Relaxed structures from a DFT study of a free-standing (111) film of 3 cation layers cut from polar orthorhombic (Pca21) Hf0.5Zr0.5O2; polar axis c, Hf and Zr in alternate planes, with 4 H2O taken up on each face and 1 × (H⁺ taken off on the positive face and H⁺ added on the negative face) per 45 Å² cell

They can include metastable forms, forms that only their symmetry keeps from distorting, and reference structures, such as a clean host or a free molecule. Many lattices were held, and may come from another functional. Learned potentials proposed many of the starting structures, and made any amorphous part.

A film (16 H, 6 Hf, 32 O and 6 Zr atoms), relaxed in r2SCAN+rVV10:
60
Lattice="7.1419 0 0 3.5415 6.3552 0 0 0 27.2" pbc="T T F"
H 2.979 5.112 7.011
H 4.882 1.775 7.212
H 2.302 3.341 7.544
O 3.414 4.382 7.465
H 7.845 3.237 7.61
H 5.865 4.913 7.598
O 5.702 1.835 7.717
O 8.658 2.733 7.811
H 5.888 2.846 7.791
H 0.634 0.512 7.918
O 6.385 4.258 8.076
O 1.002 0.168 8.741
O 8.714 5.746 8.997
O 3.667 2.552 9.332
Zr 3.434 4.726 9.558
Hf 5.257 1.275 9.877
Zr 1.851 1.752 9.887
O 6.928 2.51 10.01
Hf 7.192 4.614 9.977
O 3.358 0.27 10.525
O 9.036 3.765 10.671
O 5.138 4.576 10.711
O 6.53 0.033 11.03
O 4.658 2.005 11.829
O 1.646 1.478 11.934
O 7.237 4.643 12.187
Zr 5.352 3.713 12.649
Zr 3.489 0.455 12.681
Hf 7.169 0.242 12.898
Hf 8.804 3.393 12.878
O 3.364 4.479 12.933
O 6.94 2.289 13.388
O 5.413 5.772 13.584
O 5.222 0.125 13.717
O 2.846 2.05 14.057
O 5.179 3.44 14.787
O 8.104 4.085 14.781
O 7.331 0.386 15.217
Zr 6.942 2.455 15.497
Hf 5.173 5.326 15.708
Zr 8.926 5.764 15.755
O 3.296 0.137 15.935
Hf 3.582 2.307 15.904
O 3.326 4.376 16.178
O 5.372 1.452 16.391
O 1.547 2.281 16.823
O 6.244 3.941 17.023
H 8.711 3.071 17.39
H 6.979 4.356 17.514
H 1.242 0.837 17.584
O 8.538 5.155 17.818
O 4.75 6.219 17.785
O 3.851 2.688 18.244
H 4.77 3.009 18.198
H 9.39 4.875 18.178
H 5.517 6.122 18.389
H 3.862 1.819 18.714
H 7.734 5.999 18.728
O 3.515 0.217 19.264
H 7.177 6.349 20.189

A film (16 H, 6 Hf, 32 O and 6 Zr atoms), relaxed in r2SCAN+rVV10:
60
Lattice="7.1419 0 0 3.5415 6.3552 0 0 0 27.2" pbc="T T F"
H 2.982 5.118 7.013
H 4.89 1.781 7.207
H 2.315 3.349 7.54
O 3.421 4.388 7.464
H 7.857 3.24 7.607
H 5.883 4.922 7.597
O 5.711 1.84 7.711
O 1.53 2.737 7.804
H 5.897 2.851 7.786
H 0.651 0.508 7.908
O 6.393 4.262 8.077
O 1.017 0.169 8.734
O 8.721 5.748 8.995
O 3.678 2.557 9.33
Zr 3.447 4.731 9.559
Hf 5.27 1.279 9.872
Zr 1.862 1.758 9.876
O 6.943 2.511 9.999
Hf 7.2 4.615 9.977
O 3.367 0.274 10.521
O 9.047 3.769 10.671
O 5.149 4.578 10.716
O 6.543 0.035 11.019
O 4.683 2.007 11.824
O 1.654 1.486 11.926
O 7.247 4.641 12.191
Zr 3.494 0.461 12.666
Zr 5.361 3.716 12.667
Hf 7.189 0.247 12.888
Hf 8.816 3.393 12.87
O 3.371 4.487 12.934
O 6.955 2.29 13.396
O 5.426 5.787 13.573
O 5.226 0.114 13.708
O 2.892 2.063 14.031
O 5.201 3.466 14.805
O 8.126 4.07 14.801
O 7.309 0.354 15.165
Zr 6.983 2.434 15.51
Hf 5.187 5.351 15.736
Zr 8.943 5.773 15.699
O 3.335 0.124 15.905
Hf 3.59 2.318 15.896
O 3.318 4.389 16.211
O 5.391 1.451 16.429
O 1.597 2.201 16.719
O 6.375 3.94 17.048
H 1.454 1.36 17.232
H 5.789 3.536 17.705
H 7.709 4.566 17.711
O 4.817 6.155 17.725
O 8.475 5.192 17.911
H 3.967 5.882 18.083
O 3.821 2.783 18.243
H 3.084 3.411 18.297
H 8.002 5.897 18.404
H 2.35 0.106 18.711
H 3.568 1.984 18.768
O 3.161 0.424 19.275
H 2.985 0.184 20.187

A film (16 H, 6 Hf, 32 O and 6 Zr atoms), relaxed in r2SCAN+rVV10:
60
Lattice="7.1419 0 0 3.5415 6.3552 0 0 0 27.2" pbc="T T F"
H 2.985 5.119 7.011
H 4.882 1.788 7.209
H 2.302 3.354 7.546
O 3.416 4.389 7.467
H 7.844 3.252 7.61
H 5.859 4.923 7.602
O 5.701 1.847 7.715
O 8.656 2.747 7.813
H 5.887 2.858 7.792
H 0.624 0.524 7.921
O 6.381 4.27 8.078
O 0.994 0.18 8.743
O 8.712 5.752 8.996
O 3.665 2.561 9.333
Zr 3.433 4.734 9.561
Hf 5.256 1.282 9.874
Zr 1.849 1.762 9.886
O 6.926 2.518 10.009
Hf 7.19 4.62 9.978
O 3.356 0.278 10.522
O 9.034 3.773 10.674
O 5.136 4.587 10.712
O 6.522 0.041 11.033
O 4.664 2.011 11.825
O 1.641 1.488 11.934
O 7.234 4.645 12.193
Zr 3.488 0.465 12.673
Zr 5.349 3.717 12.652
Hf 7.156 0.25 12.904
Hf 8.803 3.397 12.881
O 3.361 4.488 12.937
O 6.943 2.295 13.403
O 5.412 5.789 13.582
O 5.205 0.123 13.72
O 2.865 2.058 14.051
O 5.175 3.46 14.777
O 8.132 4.075 14.8
O 7.301 0.367 15.213
Zr 6.949 2.458 15.516
Hf 5.176 5.33 15.682
Zr 8.916 5.771 15.766
Hf 3.55 2.33 15.915
O 3.274 0.142 15.976
O 3.343 4.398 16.239
O 5.351 1.466 16.384
O 1.563 2.275 16.776
O 6.249 3.941 17.006
H 1.425 1.509 17.356
H 7.007 4.381 17.448
O 8.525 5.218 17.831
O 4.719 6.127 17.853
H 9.015 4.412 18.041
H 4.868 2.887 18.18
H 4.005 5.565 18.185
O 3.924 2.671 18.297
H 5.495 6.109 18.479
H 3.883 1.792 18.734
H 7.655 5.913 18.741
O 3.398 0.124 19.259
H 7.031 6.26 20.189

A film (16 H, 6 Hf, 32 O and 6 Zr atoms), relaxed in r2SCAN+rVV10:
60
Lattice="7.1419 0 0 3.5415 6.3552 0 0 0 27.2" pbc="T T F"
H 2.959 5.114 7.017
H 4.875 1.77 7.208
H 2.303 3.342 7.538
O 3.403 4.385 7.464
H 7.845 3.227 7.604
H 5.873 4.915 7.593
O 5.696 1.831 7.71
O 1.519 2.725 7.799
H 5.882 2.841 7.784
H 0.643 0.498 7.905
O 6.38 4.253 8.075
O 1.008 0.161 8.732
O 8.707 5.744 8.996
O 3.666 2.551 9.328
Zr 3.436 4.726 9.558
Hf 5.257 1.274 9.874
Zr 1.85 1.751 9.871
O 6.932 2.504 9.995
Hf 7.185 4.609 9.976
O 3.353 0.269 10.522
O 9.034 3.763 10.665
O 5.136 4.569 10.716
O 6.535 0.03 11.018
O 4.668 2.003 11.825
O 1.639 1.479 11.923
O 7.232 4.633 12.188
Zr 3.479 0.455 12.667
Zr 5.346 3.713 12.673
Hf 7.18 0.243 12.887
Hf 8.804 3.386 12.86
O 3.358 4.482 12.933
O 6.936 2.285 13.402
O 5.412 5.784 13.574
O 5.219 0.102 13.695
O 2.877 2.058 14.03
O 5.173 3.479 14.817
O 8.142 4.056 14.776
O 7.298 0.348 15.185
Zr 6.971 2.444 15.517
Zr 8.921 5.763 15.674
Hf 5.161 5.34 15.753
O 3.318 0.115 15.89
Hf 3.547 2.325 15.901
O 3.284 4.396 16.282
O 5.364 1.451 16.354
O 1.576 2.217 16.745
O 6.299 3.911 17.022
H 1.454 1.386 17.277
H 6.98 4.323 17.572
O 4.877 6.164 17.786
O 8.399 5.595 17.975
H 4.945 2.704 18.107
H 4.666 0.172 18.165
H 5.753 6.154 18.185
O 4.02 2.43 18.256
H 9.174 5.315 18.551
H 3.614 3.216 18.686
H 4.037 5.425 18.665
O 3.367 4.87 19.277
H 3.5 5.158 20.183

A film (16 H, 6 Hf, 32 O and 6 Zr atoms), relaxed in r2SCAN+rVV10:
60
Lattice="7.1419 0 0 3.5415 6.3552 0 0 0 27.2" pbc="T T F"
H 2.979 5.107 7.017
H 4.882 1.777 7.214
H 2.309 3.335 7.546
O 3.417 4.378 7.471
H 7.852 3.228 7.611
H 5.879 4.913 7.6
O 5.703 1.834 7.717
O 1.524 2.723 7.809
H 5.892 2.844 7.793
H 0.643 0.504 7.919
O 6.392 4.256 8.08
O 1.007 0.162 8.745
O 8.717 5.742 9
O 3.671 2.549 9.338
Zr 3.439 4.723 9.564
Hf 5.262 1.272 9.879
Zr 1.854 1.748 9.888
O 6.934 2.506 10.008
Hf 7.195 4.611 9.982
O 3.363 0.267 10.532
O 9.039 3.762 10.674
O 5.142 4.571 10.716
O 6.533 0.029 11.034
O 4.675 1.999 11.831
O 1.644 1.477 11.935
O 7.238 4.636 12.199
Zr 3.493 0.456 12.686
Zr 5.353 3.709 12.659
Hf 7.164 0.243 12.905
Hf 8.81 3.386 12.875
O 3.366 4.482 12.937
O 6.95 2.288 13.413
O 5.412 5.78 13.583
O 5.217 0.118 13.729
O 2.875 2.057 14.04
O 5.177 3.462 14.791
O 8.161 4.064 14.798
O 7.306 0.349 15.226
Zr 6.967 2.451 15.523
Hf 5.178 5.32 15.697
Zr 8.932 5.75 15.76
O 3.28 0.143 15.92
Hf 3.555 2.317 15.912
O 3.341 4.391 16.3
O 5.368 1.466 16.378
O 1.571 2.261 16.763
O 6.314 3.951 16.996
H 1.472 1.513 17.375
H 7.055 4.376 17.476
O 8.437 5.478 17.892
O 4.909 6.139 17.901
H 4.86 2.485 18.195
H 8.116 6.348 18.162
O 3.905 2.33 18.272
H 5.793 6.003 18.266
H 4.275 5.594 18.463
H 3.542 3.155 18.684
H 9.462 5.038 18.696
O 3.186 4.712 19.255
H 3.011 4.884 20.183
